Relaxed structures from a DFT study of the reaction P=O + NH3 → P(NH2)-OH of one molecule with one P=O bond in borophosphosilicate glass with three B and two P to 14 Si (modelled as Si28B6P4O75)

They can include metastable forms, forms that only their symmetry keeps from distorting, and reference structures, such as a clean host or a free molecule. Many lattices were held, and may come from another functional. Learned potentials proposed many of the starting structures, and made any amorphous part.

A cell of the film with the gas or its products, at a minimum along the reaction's path (6 B, 3 H, 1 N, 75 O, 4 P and 28 Si atoms), relaxed in r2SCAN+rVV10:
117
Lattice="11.787 -0.1262 0.1582 -0.1263 11.8653 0.0899 0.1592 0.0905 11.5547" pbc="T T T"
Si 4.009 11.693 0.221
H 10.61 2.728 0.34
Si 10.984 9.602 0.28
O 4.971 1.133 0.568
Si 5.234 2.704 0.554
O 9.777 10.612 0.579
O 8.556 0.995 0.863
O 1.667 3.463 0.969
N 10.557 2.46 1.329
O 8.302 3.332 1.434
Si 5.669 7.283 1.364
H 11.217 1.683 1.513
O 3.887 10.702 1.482
O 11.332 8.752 1.598
B 9.039 2.069 1.693
O 4.651 8.47 1.689
O 5.007 5.857 1.835
O 0.109 0.205 1.933
H 10.805 3.264 1.909
O 5.428 3.401 2.034
O 7.097 7.555 2.036
B 4.214 9.636 2.251
P 2.298 3.171 2.39
O 2.987 1.901 2.506
O 3.217 4.444 2.648
P 4.821 4.633 2.784
B 8.156 7.326 2.849
B 11.556 8.757 2.918
O 8.981 1.766 3.076
O 8.603 6.06 3.061
O 1.097 3.377 3.35
O 0.132 7.722 3.352
P -0.069 11.571 3.399
O 8.801 8.381 3.465
O 4.053 9.722 3.616
O 8.384 11.001 3.611
O 10.535 4.389 3.706
O 11.466 9.901 3.712
Si 9.122 0.54 4.061
O 5.263 4.809 4.15
O 6.518 9.193 4.242
O 1.257 11.791 4.174
Si 9.38 5.391 4.306
Si 8.082 9.574 4.3
O 10.733 0.223 4.356
Si 0.132 4.232 4.351
O 0.83 5.636 4.767
Si -0.01 7.044 4.812
Si 5.076 9.54 4.853
O 8.334 4.629 5.246
O 10.225 6.482 5.187
O 8.441 0.925 5.451
Si 1.845 0.028 5.649
O 3.328 0.652 5.725
O 5.23 10.887 5.709
O 11.549 3.204 5.787
O 8.563 9.681 5.845
O 0.487 8.055 5.936
O 4.614 8.38 5.867
O 5.891 1.465 6.21
Si 4.772 0.314 6.379
O 0.809 1.024 6.352
O 1.633 10.421 6.387
Si 7.464 1.397 6.633
Si 0.478 2.522 6.827
Si 7.846 4.397 6.768
O 6.33 4.918 6.963
Si 1.242 8.985 7.018
O 7.934 2.84 7.14
O 8.539 7.691 7.124
B 8.523 9.05 7.059
O 1.855 3.295 7.162
Si 4.178 8.166 7.409
O 2.574 8.216 7.477
O 7.618 0.315 7.818
O 8.822 5.191 7.774
O 4.673 6.737 7.898
O 4.438 11.875 8.045
Si 5.277 5.271 8.117
O 4.07 4.201 8.166
O 8.478 9.754 8.226
O 11.342 2.282 8.306
Si 8.987 6.685 8.326
O 0.257 9.141 8.289
Si 2.487 4.059 8.411
O 4.805 9.296 8.402
O 10.125 11.766 8.393
O 1.778 5.521 8.623
O 10.527 6.89 8.742
Si 8.589 11.299 8.689
Si 11.236 0.89 9.139
Si 4.242 10.652 9.087
O 0.963 0.465 9.167
O 2.648 10.454 9.355
Si 11.499 7.913 9.512
O 6.009 5.275 9.561
O 8.037 6.961 9.61
O 2.202 3.249 9.814
B 1.698 6.13 9.853
O 0.95 7.241 10.038
Si 1.688 11.401 10.264
O 8.293 11.468 10.27
O 9.114 3.558 10.512
Si 6.922 6.22 10.489
O 4.91 11.029 10.519
O 10.612 1.006 10.621
O 10.675 8.658 10.677
O 2.372 5.581 10.937
O 2.82 0.369 11.151
O 6.746 3.01 11.24
Si 2.665 3.997 11.176
O 0.71 10.508 11.156
Si 9.413 0.148 11.344
O 6.028 7.278 11.317
O 4.208 3.66 11.436
P 8.092 3.781 11.533
O 7.617 5.281 11.643

A cell of the film with the gas or its products, at a minimum along the reaction's path (6 B, 3 H, 1 N, 75 O, 4 P and 28 Si atoms), relaxed in r2SCAN+rVV10:
117
Lattice="11.787 -0.1262 0.1582 -0.1263 11.8653 0.0899 0.1592 0.0905 11.5547" pbc="T T T"
Si 10.841 9.597 0.228
Si 3.933 11.726 0.25
O 9.661 10.65 0.535
O 4.852 1.203 0.561
Si 5.133 2.77 0.571
O 8.286 0.925 0.817
O 1.598 3.569 1.048
H 0.617 0.804 1.155
O 8.437 3.273 1.198
Si 5.599 7.303 1.299
O 4.562 8.504 1.513
O 11.146 8.731 1.538
B 8.58 1.966 1.649
O 3.905 10.778 1.561
O 4.925 5.877 1.76
N 11.73 0.657 2.068
O 5.402 3.438 2.055
O 6.973 7.6 2.056
B 4.166 9.604 2.213
H 11.25 1.527 2.253
O 1.201 10.748 2.307
H 2.074 11.168 2.328
O 2.909 1.95 2.506
P 2.239 3.24 2.455
O 3.203 4.476 2.731
P 4.799 4.7 2.778
B 8.074 7.38 2.819
O 8.985 1.791 2.915
B 11.426 8.893 2.853
O 8.564 6.122 2.979
P 0.073 11.584 3.223
O 0.115 7.929 3.351
O 8.702 8.439 3.43
O 1.085 3.449 3.457
O 3.989 9.555 3.57
O 11.084 10.063 3.556
O 8.336 11.091 3.552
O 10.479 4.442 3.714
Si 9.193 0.579 3.99
O 5.312 4.945 4.107
O 1.308 0.082 4.199
O 10.772 0.353 4.216
Si 9.331 5.477 4.248
O 6.466 9.354 4.248
Si 8.045 9.671 4.254
Si 0.068 4.341 4.379
O 0.758 5.771 4.728
Si 4.992 9.549 4.839
Si 11.71 7.06 4.923
O 10.157 6.601 5.103
O 8.246 4.743 5.172
O 8.434 1.079 5.311
Si 1.711 0.176 5.749
O 4.927 10.923 5.651
O 8.558 9.774 5.79
O 3.191 0.829 5.875
O 11.483 3.368 5.857
O 0.385 8.172 5.933
O 4.652 8.378 5.893
O 5.851 1.45 6.101
Si 4.665 0.386 6.373
O 0.667 1.149 6.476
Si 7.432 1.457 6.507
O 1.534 10.549 6.455
Si 7.757 4.481 6.687
Si 0.376 2.668 6.905
O 6.246 5.017 6.917
O 7.819 2.918 7.035
Si 1.167 9.082 7.01
B 8.54 9.132 6.996
O 8.527 7.773 7.062
O 1.775 3.405 7.229
Si 4.12 8.217 7.412
O 2.516 8.301 7.407
O 7.64 0.366 7.677
O 8.76 5.255 7.685
O 4.588 0.084 7.967
O 4.588 6.796 7.962
Si 5.221 5.329 8.108
O 4.021 4.253 8.19
Si 8.961 6.74 8.243
O 8.54 9.835 8.165
O 10.24 0.043 8.349
O 0.205 9.202 8.303
O 11.256 2.459 8.404
O 4.704 9.359 8.419
Si 2.438 4.151 8.468
Si 8.584 11.386 8.615
O 1.765 5.627 8.684
O 10.504 6.911 8.671
Si 4.164 10.734 9.078
Si 11.151 1.064 9.231
O 0.881 0.652 9.298
O 2.556 10.599 9.314
O 6.009 5.286 9.524
O 8.017 7.011 9.535
Si 11.42 7.956 9.484
O 2.147 3.357 9.881
B 1.637 6.231 9.91
O 0.863 7.325 10.071
O 8.886 3.468 10.183
O 8.201 11.525 10.185
Si 1.576 11.459 10.281
Si 6.939 6.237 10.425
O 4.803 11.074 10.537
O 10.522 8.678 10.61
O 10.467 1.129 10.7
O 2.29 5.693 11.014
O 0.551 10.532 11.081
Si 2.578 4.112 11.246
Si 9.288 0.169 11.295
O 2.694 0.337 11.267
O 6.644 3.035 11.254
P 8.039 3.751 11.326
O 6.047 7.274 11.273
O 4.128 3.772 11.497
O 7.678 5.266 11.538

A cell of the film after the reaction (6 B, 3 H, 1 N, 75 O, 4 P and 28 Si atoms), relaxed in r2SCAN+rVV10:
117
Lattice="11.787 -0.1262 0.1582 -0.1263 11.8653 0.0899 0.1592 0.0905 11.5547" pbc="T T T"
Si 10.847 9.594 0.274
Si 3.927 11.752 0.278
O 4.828 1.243 0.577
Si 5.065 2.816 0.589
O 9.754 10.748 0.631
O 8.306 0.98 0.823
O 1.518 3.765 1.028
O 8.365 3.329 1.237
H 11.595 0.164 1.294
H 1.55 9.92 1.283
Si 5.508 7.345 1.356
O 11.152 8.68 1.525
O 3.894 10.793 1.555
B 8.552 2.027 1.665
O 4.442 8.489 1.662
H 1.273 0.888 1.833
O 4.906 5.891 1.837
N 0.323 0.532 1.971
O 6.929 7.654 2.019
O 5.319 3.449 2.089
O 1.591 9.403 2.097
B 4.022 9.641 2.285
O 2.763 2.025 2.376
P 2.138 3.345 2.414
B 0.294 8.934 2.448
O 3.141 4.515 2.776
P 4.742 4.71 2.833
B 8.032 7.428 2.781
O 8.928 1.831 2.944
O 8.499 6.163 2.965
O 0.321 7.815 3.288
O 0.995 3.491 3.429
O 8.669 8.483 3.38
O 11.35 10.055 3.55
O 8.305 11.112 3.538
P 11.701 11.509 3.609
O 10.401 4.49 3.749
O 3.942 9.71 3.655
Si 9.061 0.621 4.006
O 1.322 0.081 4.162
O 5.242 4.905 4.174
Si 9.295 5.585 4.249
O 6.439 9.354 4.246
Si 8.013 9.676 4.232
O 10.664 0.373 4.283
Si 11.776 4.226 4.554
O 0.692 5.741 4.828
Si 11.742 7.089 4.861
Si 4.988 9.619 4.868
O 10.153 6.728 5.033
O 8.215 4.896 5.218
O 8.344 1.069 5.35
Si 1.768 0.174 5.732
O 5.063 10.984 5.713
O 3.237 0.832 5.809
O 11.422 3.299 5.829
O 8.543 9.802 5.763
O 0.399 8.206 5.888
O 4.621 8.45 5.915
O 5.828 1.548 6.207
Si 4.688 0.423 6.408
O 0.704 1.139 6.436
O 1.591 10.554 6.425
Si 7.411 1.528 6.581
Si 7.726 4.557 6.713
Si 0.363 2.652 6.879
O 6.19 5.006 6.945
O 7.872 2.989 7.02
Si 1.167 9.092 6.979
B 8.466 9.171 6.973
O 8.399 7.815 7.061
O 1.738 3.427 7.21
O 2.5 8.321 7.446
Si 4.105 8.26 7.431
O 7.635 0.468 7.776
O 8.676 5.327 7.762
O 4.52 0.119 7.99
O 4.581 6.839 7.967
Si 5.173 5.36 8.13
O 8.463 9.883 8.138
O 3.949 4.314 8.206
Si 8.849 6.83 8.279
O 0.178 9.264 8.251
O 10.229 0.031 8.363
O 11.251 2.43 8.38
O 4.704 9.396 8.437
Si 2.362 4.208 8.451
O 1.66 5.676 8.632
Si 8.566 11.406 8.648
O 10.395 7.031 8.671
Si 4.152 10.758 9.107
Si 11.149 1.055 9.23
O 0.869 0.624 9.293
Si 11.361 8.051 9.448
O 2.548 10.584 9.356
O 5.952 5.321 9.55
O 7.906 7.109 9.573
O 2.07 3.434 9.876
B 1.577 6.307 9.851
O 0.787 7.39 10.031
O 8.84 3.492 10.23
O 8.233 11.487 10.237
Si 1.582 11.473 10.304
Si 6.846 6.298 10.463
O 4.805 11.121 10.549
O 10.486 8.829 10.561
O 10.478 1.149 10.703
O 2.295 5.797 10.929
Si 2.531 4.217 11.22
O 0.593 10.562 11.185
Si 9.305 0.196 11.324
O 2.694 0.372 11.269
O 6.582 3.102 11.282
O 5.912 7.295 11.317
P 7.98 3.807 11.355
O 4.061 3.816 11.507
O 7.631 5.326 11.549

A cell of the film after the gas was taken out (6 B, 75 O, 4 P and 28 Si atoms), relaxed in r2SCAN+rVV10:
113
Lattice="11.787 -0.1262 0.1582 -0.1263 11.8653 0.0899 0.1592 0.0905 11.5547" pbc="T T T"
Si 3.95 11.704 0.225
Si 10.939 9.631 0.253
O 9.711 10.637 0.5
O 4.925 1.135 0.58
Si 5.162 2.71 0.551
O 8.361 0.914 0.799
O 1.606 3.453 0.916
O 8.48 3.263 1.186
Si 5.643 7.277 1.329
O 3.846 10.702 1.481
B 8.634 1.958 1.628
O 4.619 8.47 1.614
O 11.27 8.819 1.595
O 0.054 0.176 1.863
O 5.008 5.868 1.867
O 5.405 3.414 2.02
O 7.074 7.602 1.972
B 4.178 9.614 2.218
P 2.234 3.173 2.333
O 2.961 1.923 2.458
O 3.164 4.46 2.561
P 4.752 4.629 2.777
B 8.134 7.362 2.784
O 8.979 1.767 2.916
B 11.509 8.804 2.913
O 8.569 6.093 2.99
O 1.06 3.378 3.313
O 0.1 7.761 3.324
O 8.775 8.418 3.404
O 8.328 11.039 3.546
P 11.679 11.476 3.499
O 4.022 9.659 3.585
O 10.463 4.386 3.666
O 11.421 9.935 3.729
Si 9.095 0.565 3.982
O 1.199 11.857 4.142
O 5.145 4.759 4.163
Si 9.335 5.415 4.241
O 6.494 9.213 4.222
Si 8.055 9.604 4.245
O 10.685 0.285 4.29
Si 0.067 4.228 4.284
O 0.766 5.636 4.704
Si 5.042 9.533 4.832
Si 11.731 6.924 4.926
O 10.171 6.508 5.125
O 8.252 4.676 5.164
O 8.37 1.054 5.308
Si 1.771 0.052 5.624
O 3.26 0.661 5.716
O 11.498 3.207 5.734
O 5.158 10.899 5.662
O 8.567 9.736 5.777
O 0.438 8.036 5.919
O 4.613 8.382 5.87
O 5.833 1.482 6.126
Si 4.718 0.333 6.336
O 1.545 10.431 6.328
O 0.746 1.039 6.357
Si 7.408 1.453 6.536
Si 7.783 4.456 6.693
Si 0.426 2.555 6.793
O 6.28 5.009 6.905
Si 1.183 8.997 6.98
B 8.531 9.099 6.991
O 7.843 2.897 7.065
O 1.812 3.322 7.106
O 8.53 7.743 7.059
Si 4.136 8.198 7.405
O 2.533 8.256 7.437
O 7.619 0.344 7.685
O 8.788 5.237 7.679
O 4.566 0.055 7.923
O 4.626 6.781 7.939
O 4.03 4.231 8.093
Si 5.231 5.303 8.079
O 8.504 9.806 8.155
O 10.232 -0.01 8.294
O 11.3 2.368 8.284
Si 8.949 6.721 8.258
O 0.208 9.155 8.261
Si 2.449 4.08 8.358
O 4.737 9.344 8.394
O 1.736 5.537 8.584
Si 8.574 11.356 8.605
O 10.476 6.911 8.719
Si 4.185 10.712 9.06
O 0.89 0.578 9.222
Si 11.171 1.006 9.161
O 2.581 10.566 9.296
O 5.982 5.238 9.516
O 7.967 6.982 9.524
Si 11.456 7.929 9.491
O 2.188 3.259 9.757
B 1.653 6.139 9.818
O 0.911 7.253 10.003
O 8.914 3.472 10.169
O 8.223 11.504 10.179
Si 1.626 11.469 10.258
Si 6.901 6.197 10.424
O 4.841 11.062 10.505
O 10.492 1.111 10.624
O 10.637 8.66 10.668
O 2.326 5.585 10.9
Si 2.608 3.999 11.135
O 0.661 10.521 11.107
O 2.763 0.393 11.174
O 6.688 2.981 11.249
Si 9.339 0.156 11.263
P 8.063 3.73 11.316
O 6 7.214 11.288
O 4.157 3.67 11.416
O 7.664 5.236 11.53

A cell of the film with the gas or its products, at a minimum along the reaction's path (6 B, 3 H, 1 N, 75 O, 4 P and 28 Si atoms), relaxed in r2SCAN+rVV10:
117
Lattice="11.5217 0.0742 -0.0318 0.0749 11.6752 -0.374 -0.0308 -0.3733 11.58" pbc="T T T"
O 4.221 7.645 0.083
Si 7.079 0.628 0.329
O 1.968 3.366 0.267
Si 8.493 8.09 0.278
O 6.224 10.999 0.272
Si 3.549 3.65 0.438
O 1.851 6.689 0.375
O 3.65 10.393 0.364
Si 0.23 0.755 0.461
O 3.847 5.235 0.645
O 9.172 9.504 0.583
P 3.366 6.712 0.792
O 11.102 11.296 0.819
O 8.551 0.39 0.933
O 6.411 1.892 1.119
O 9.493 5.076 1.115
Si 4.95 10.734 1.244
Si 9.566 10.929 1.212
B 1.039 3.216 1.268
O 0.306 2.083 1.385
O 8.19 7.329 1.681
O 4.071 2.941 1.781
Si 5.247 1.937 2.243
O 0.9 4.202 2.208
Si 8.792 5.942 2.287
O 4.605 0.463 2.415
O 3.258 6.937 2.355
O 5.285 9.632 2.384
O 9.434 10.91 2.811
O 7.519 5.162 2.926
O 9.956 6.279 3.341
O 5.256 5.573 3.404
B 6.576 5.857 3.637
Si 3.754 6.063 3.638
O 5.736 2.484 3.691
B 5.165 9.659 3.749
Si 1.349 4.119 3.752
O 2.819 4.786 3.876
O 11.378 0.603 4.125
O 1.57 2.578 4.173
Si 10.262 11.241 4.163
O 3.976 10.04 4.334
O 6.958 6.828 4.497
O 6.208 9.303 4.544
O 0.324 4.894 4.707
O 10.982 9.863 4.682
O 7.13 0.897 4.808
Si 10.536 5.92 4.796
H 3.65 3.062 4.931
Si 0.997 1.29 4.981
O 3.575 6.992 4.991
P 5.844 1.839 5.145
O 8.726 8.657 5.1
Si 7.189 8.234 5.23
O 2.226 0.302 5.274
O 4.833 0.658 5.328
Si 3.706 11.314 5.283
O 10.981 7.31 5.489
N 4.395 3.014 5.626
O 9.391 5.145 5.607
Si 10.258 8.755 5.604
O 9.288 0.119 5.726
H 4.774 3.963 5.806
O 9.049 2.571 6.144
Si 8.091 1.229 6.152
O 5.231 5.596 6.321
O 0.385 1.831 6.365
O 6.574 2.44 6.351
P 4.14 6.576 6.4
H 4.005 2.685 6.51
Si 9.27 4.022 6.775
O 6.909 8.132 6.833
O 3.74 11.024 6.871
O 4.537 7.926 7.048
O 2.927 6.029 7.227
O 10.339 9.168 7.158
O 1.831 3.668 7.487
O 10.744 4.034 7.503
O 7.655 0.525 7.573
Si 0.42 2.897 7.553
B 5.835 7.994 7.641
O 8.124 4.569 7.758
Si 2.784 4.727 8.229
O 5.961 10.694 8.281
Si 10.17 10.103 8.435
O 10.806 -0.112 8.507
O 4.189 4 8.477
Si 7.422 11.406 8.539
Si 4.45 -0.226 8.598
O 4.693 1.394 8.574
O 8.62 10.325 8.837
O 0.383 2 8.939
O 9.374 1.938 8.973
O 5.89 7.876 8.97
P 10.618 1.247 9.269
Si 4.974 2.825 9.287
Si 7.566 4.476 9.259
O 6.51 3.261 9.413
O 3.622 11.015 9.482
O 2.143 5.209 9.614
O 11.028 9.468 9.646
O 6.819 5.845 9.692
B 6.632 7.183 9.885
O 0.503 7.272 9.853
B 0.619 8.633 9.912
O 8.843 4.302 10.234
O 1.833 9.177 10.204
O 7.121 0.537 10.321
Si 1.055 5.939 10.55
Si 2.717 10.442 10.682
O 10.773 0.887 10.759
O 4.304 2.72 10.753
O 11.366 4.99 10.829
O 7.146 7.874 10.943
O 9.504 6.767 11.047
Si 9.788 5.172 11.179
O 1.655 -0.038 11.53

A cell of the film with the gas or its products, at a minimum along the reaction's path (6 B, 3 H, 1 N, 75 O, 4 P and 28 Si atoms), relaxed in r2SCAN+rVV10:
117
Lattice="11.5217 0.0742 -0.0318 0.0749 11.6752 -0.374 -0.0308 -0.3733 11.58" pbc="T T T"
O 4.335 7.614 0.132
O 1.991 3.334 0.209
Si 8.537 8.096 0.174
O 1.927 6.694 0.288
O 3.686 10.379 0.3
O 6.264 10.975 0.262
Si 7.119 0.61 0.366
Si 0.213 0.718 0.418
Si 3.564 3.616 0.447
O 9.204 9.517 0.502
O 3.888 5.195 0.609
P 3.418 6.681 0.76
O 11.127 11.294 0.867
O 9.497 5.09 0.995
O 8.553 0.394 1.071
O 6.4 1.881 1.088
O 0.233 2.109 1.242
B 1.026 3.208 1.173
Si 4.97 10.704 1.201
Si 9.596 10.89 1.224
O 8.221 7.344 1.577
O 4.024 2.931 1.837
O 0.91 4.171 2.138
Si 5.218 1.916 2.189
Si 8.759 5.927 2.169
O 3.249 6.88 2.326
O 5.316 9.61 2.347
O 4.615 0.432 2.379
O 7.449 5.175 2.775
O 9.492 10.759 2.828
O 9.884 6.192 3.29
O 5.214 5.505 3.427
O 5.829 2.436 3.605
B 6.536 5.837 3.562
Si 3.723 6.045 3.642
Si 1.308 4.055 3.691
B 5.249 9.747 3.709
O 2.732 4.802 3.9
O 1.535 2.506 4.101
O 11.394 0.496 4.192
Si 10.365 11.038 4.155
O 4.145 10.335 4.269
O 6.951 6.833 4.385
O 6.263 9.336 4.51
O 0.207 4.726 4.642
Si 10.419 5.747 4.736
O 11.059 9.665 4.685
Si 0.974 1.291 5.014
O 3.579 7.031 4.954
O 7.05 0.855 5.058
P 5.923 1.937 5.067
O 8.74 8.604 5.054
Si 7.191 8.203 5.177
O 4.595 1.163 5.315
O 2.179 0.305 5.402
O 9.413 11.548 5.359
O 9.246 4.932 5.479
O 10.875 7.096 5.506
H 3.1 3.913 5.598
Si 10.258 8.582 5.599
Si 3.686 -0.159 5.651
O 6.162 3.008 6.027
Si 8.238 0.935 6.222
O 8.844 2.416 6.185
O 0.323 1.914 6.343
H 4.589 3.939 6.322
O 5.31 5.805 6.368
P 4.144 6.696 6.401
N 3.589 3.735 6.474
H 3.536 2.732 6.652
Si 9.078 3.917 6.734
O 6.919 8.144 6.781
O 3.936 11.127 6.82
O 4.525 8.091 6.988
O 10.347 9.016 7.146
O 2.959 6.136 7.233
O 10.508 3.933 7.504
O 7.54 0.436 7.573
Si 0.272 2.915 7.606
B 5.828 8.006 7.58
O 1.55 3.802 7.748
O 7.949 4.506 7.7
O 10.872 11.451 8.031
Si 2.906 4.649 8.059
Si 10.191 9.987 8.398
O 5.971 10.64 8.424
Si 4.51 -0.202 8.632
O 4.813 1.397 8.639
Si 7.442 11.327 8.602
O 4.249 4.028 8.767
O 8.641 10.239 8.782
O 9.274 1.726 8.94
O 0.262 1.92 8.929
O 5.88 7.782 8.895
P 10.556 1.098 9.223
Si 7.581 4.455 9.268
Si 5.04 2.808 9.42
O 3.566 11.035 9.42
O 2.313 5.288 9.51
O 6.59 3.214 9.56
O 11.052 9.429 9.632
O 6.868 5.82 9.752
O 0.542 7.245 9.782
B 6.654 7.163 9.832
B 0.652 8.588 9.877
O 8.975 4.317 10.078
O 1.852 9.156 10.184
O 7.244 0.485 10.364
Si 1.188 5.913 10.423
Si 2.716 10.432 10.645
O 10.717 0.678 10.697
O 11.461 4.995 10.756
O 7.206 7.928 10.823
O 4.392 2.552 10.882
O 9.559 6.781 10.952
Si 9.879 5.19 11.071
O 1.655 -0.061 11.53

A cell of the film after the reaction (6 B, 3 H, 1 N, 75 O, 4 P and 28 Si atoms), relaxed in r2SCAN+rVV10:
117
Lattice="11.5217 0.0742 -0.0318 0.0749 11.6752 -0.374 -0.0308 -0.3733 11.58" pbc="T T T"
O 4.26 7.557 -0.012
O 1.81 0.315 0.109
Si 7.096 0.618 0.346
O 1.905 3.394 0.274
Si 8.476 8.11 0.256
O 6.294 10.964 0.335
O 1.881 6.678 0.389
O 3.737 10.289 0.392
Si 0.296 0.698 0.457
Si 3.494 3.619 0.454
O 9.164 9.531 0.513
O 3.841 5.189 0.695
P 3.409 6.688 0.778
O 11.137 11.254 0.811
O 8.588 0.429 0.936
O 6.378 1.877 1.089
O 9.496 5.129 1.133
B 0.918 3.229 1.217
Si 9.586 10.93 1.175
O 0.219 2.07 1.303
Si 5.008 10.688 1.29
O 8.209 7.384 1.685
O 3.994 2.85 1.768
O 0.671 4.205 2.141
Si 5.222 1.908 2.226
Si 8.781 5.988 2.296
O 3.377 6.987 2.329
O 4.623 0.419 2.437
O 5.349 9.611 2.453
O 9.456 10.87 2.778
O 7.51 5.203 2.922
O 5.23 5.44 3.377
O 9.918 6.292 3.386
O 5.774 2.466 3.623
B 6.514 5.845 3.605
Si 3.746 5.998 3.592
Si 1.23 4.116 3.651
O 2.653 4.852 3.655
B 5.22 9.739 3.815
O 1.476 2.56 4.011
O 11.427 0.512 4.141
Si 10.306 11.154 4.121
O 6.791 6.887 4.432
O 4.049 10.204 4.359
H 3.516 2.802 4.502
O 6.256 9.41 4.636
O 0.243 4.806 4.707
O 10.979 9.773 4.663
Si 10.488 5.863 4.823
Si 1.008 1.319 4.939
O 3.644 6.858 4.991
O 8.732 8.556 5.049
O 7.072 1.304 5.096
P 5.63 2.148 5.183
Si 7.174 8.228 5.222
O 2.288 0.428 5.305
N 4.154 3.047 5.252
Si 3.761 11.437 5.364
O 10.98 7.229 5.535
O 4.944 0.762 5.618
O 9.33 5.097 5.635
Si 10.248 8.669 5.591
O 9.273 0.04 5.656
H 3.664 2.881 6.131
Si 8.22 1.151 6.205
O 0.332 1.927 6.266
O 9.021 2.546 6.334
O 6.278 3.11 6.271
H 5.798 3.977 6.373
P 4.212 6.515 6.412
O 5.351 5.592 6.453
O 6.952 8.099 6.834
Si 9.243 4.037 6.862
O 3.686 11.023 6.93
O 4.576 7.912 6.993
O 10.297 9.12 7.13
O 2.984 6.007 7.238
Si 0.411 2.921 7.517
O 1.819 3.685 7.473
O 7.634 0.606 7.612
O 10.732 4.058 7.556
B 5.858 7.962 7.62
O 8.105 4.609 7.835
Si 2.794 4.711 8.229
O 5.974 10.677 8.253
O 10.774 -0.132 8.368
Si 10.174 10.084 8.387
O 4.183 3.962 8.48
Si 7.416 11.399 8.546
Si 4.455 -0.246 8.627
O 4.727 1.362 8.621
O 8.629 10.328 8.794
O 0.408 1.948 8.851
O 5.887 7.839 8.95
O 9.411 1.895 9.092
P 10.669 1.182 9.227
Si 4.954 2.802 9.316
Si 7.535 4.474 9.334
O 6.492 3.244 9.455
O 3.675 10.989 9.545
O 2.14 5.203 9.609
O 11.06 9.481 9.589
O 6.77 5.824 9.784
B 6.592 7.172 9.91
O 0.525 7.287 9.878
B 0.639 8.646 9.917
O 7.115 0.498 10.335
O 8.828 4.289 10.283
O 1.836 9.201 10.254
Si 1.073 5.943 10.562
O 10.948 0.688 10.653
O 4.244 2.704 10.76
O 11.36 5.017 10.835
Si 2.784 10.408 10.751
O 7.113 7.893 10.946
O 9.472 6.779 11.016
Si 9.783 5.193 11.188

A cell of the film with the gas or its products, at a minimum along the reaction's path (6 B, 3 H, 1 N, 75 O, 4 P and 28 Si atoms), relaxed in r2SCAN+rVV10:
117
Lattice="11.5217 0.0742 -0.0318 0.0749 11.6752 -0.374 -0.0308 -0.3733 11.58" pbc="T T T"
O 2.033 3.33 0.173
Si 8.513 8.079 0.201
O 6.33 11.058 0.191
Si 7.2 0.689 0.344
Si 3.616 3.636 0.33
O 1.834 6.509 0.348
O 4.104 7.715 0.346
O 3.78 10.427 0.258
Si 0.29 0.729 0.417
O 9.194 9.515 0.421
O 3.937 5.225 0.471
P 3.312 6.608 0.849
O 11.152 11.291 0.797
O 8.625 0.415 1.042
O 9.481 5.068 1.043
O 6.505 1.948 1.114
B 1.176 3.163 1.236
Si 5.062 10.769 1.156
Si 9.63 10.868 1.165
O 0.395 2.055 1.338
O 8.289 7.368 1.646
O 4.118 2.965 1.705
H 2.49 9.186 1.907
Si 5.289 1.977 2.187
O 1.166 4.1 2.226
Si 8.84 5.951 2.237
O 4.69 0.485 2.342
N 1.543 9.241 2.284
O 5.454 9.675 2.288
O 3.129 6.588 2.414
H 1.339 10.234 2.388
O 9.502 10.684 2.763
O 7.564 5.192 2.886
H 1.586 8.867 3.231
O 10.032 6.22 3.286
O 5.302 5.491 3.4
O 5.77 2.515 3.644
B 6.605 5.826 3.633
Si 3.787 5.867 3.723
B 5.359 9.765 3.654
Si 1.48 3.941 3.805
O 11.4 0.407 4.117
O 1.573 2.372 4.149
O 2.939 4.563 4.111
Si 10.322 11.008 4.111
O 4.236 10.321 4.203
O 6.952 6.802 4.504
O 6.363 9.328 4.456
O 0.364 4.735 4.65
Si 10.578 5.76 4.727
O 11.017 9.669 4.714
Si 0.99 1.135 4.995
O 3.617 6.927 4.977
O 6.943 0.934 5.111
P 5.787 2.006 5.121
Si 7.192 8.196 5.244
O 8.758 8.538 5.208
Si 3.78 11.46 5.236
O 4.474 1.18 5.257
O 2.147 0.096 5.396
O 9.393 4.938 5.441
O 10.982 7.11 5.531
O 9.27 -0.076 5.629
Si 10.298 8.569 5.666
O 5.955 3.039 6.126
Si 8.204 0.995 6.186
O 8.827 2.472 6.157
O 0.281 1.734 6.311
P 4.141 6.581 6.429
O 5.308 5.709 6.462
Si 9.211 3.942 6.702
O 6.809 8.185 6.823
O 4.049 11.014 6.754
O 4.424 7.981 7.065
O 2.895 5.999 7.184
O 10.442 9.032 7.203
O 1.78 3.635 7.345
O 10.679 3.912 7.424
Si 0.402 2.832 7.473
O 7.614 0.492 7.585
B 5.736 8.008 7.633
O 8.132 4.611 7.673
Si 2.751 4.658 8.123
O 11.014 11.463 8.098
Si 4.636 11.419 8.202
O 4.138 3.935 8.408
Si 10.281 10.019 8.447
O 6.056 10.666 8.449
O 4.806 1.342 8.541
Si 7.514 11.382 8.606
O 8.729 10.307 8.802
O 9.446 1.797 8.853
O 0.442 1.951 8.875
O 5.822 7.869 8.964
P 10.707 1.161 9.206
Si 4.993 2.808 9.178
Si 7.557 4.493 9.17
O 6.523 3.267 9.285
O 3.595 10.968 9.342
O 2.093 5.105 9.519
O 6.829 5.856 9.63
O 11.111 9.428 9.69
B 6.609 7.183 9.846
O 0.548 7.217 9.861
B 0.696 8.566 9.94
O 8.825 4.259 10.149
O 1.92 9.098 10.202
O 7.334 0.589 10.344
Si 1.058 5.838 10.502
Si 2.776 10.403 10.608
O 10.828 0.847 10.709
O 4.385 2.665 10.678
O 11.334 4.923 10.747
O 9.476 6.73 10.943
O 7.124 7.856 10.92
Si 9.766 5.136 11.096
O 1.703 -0.094 11.479
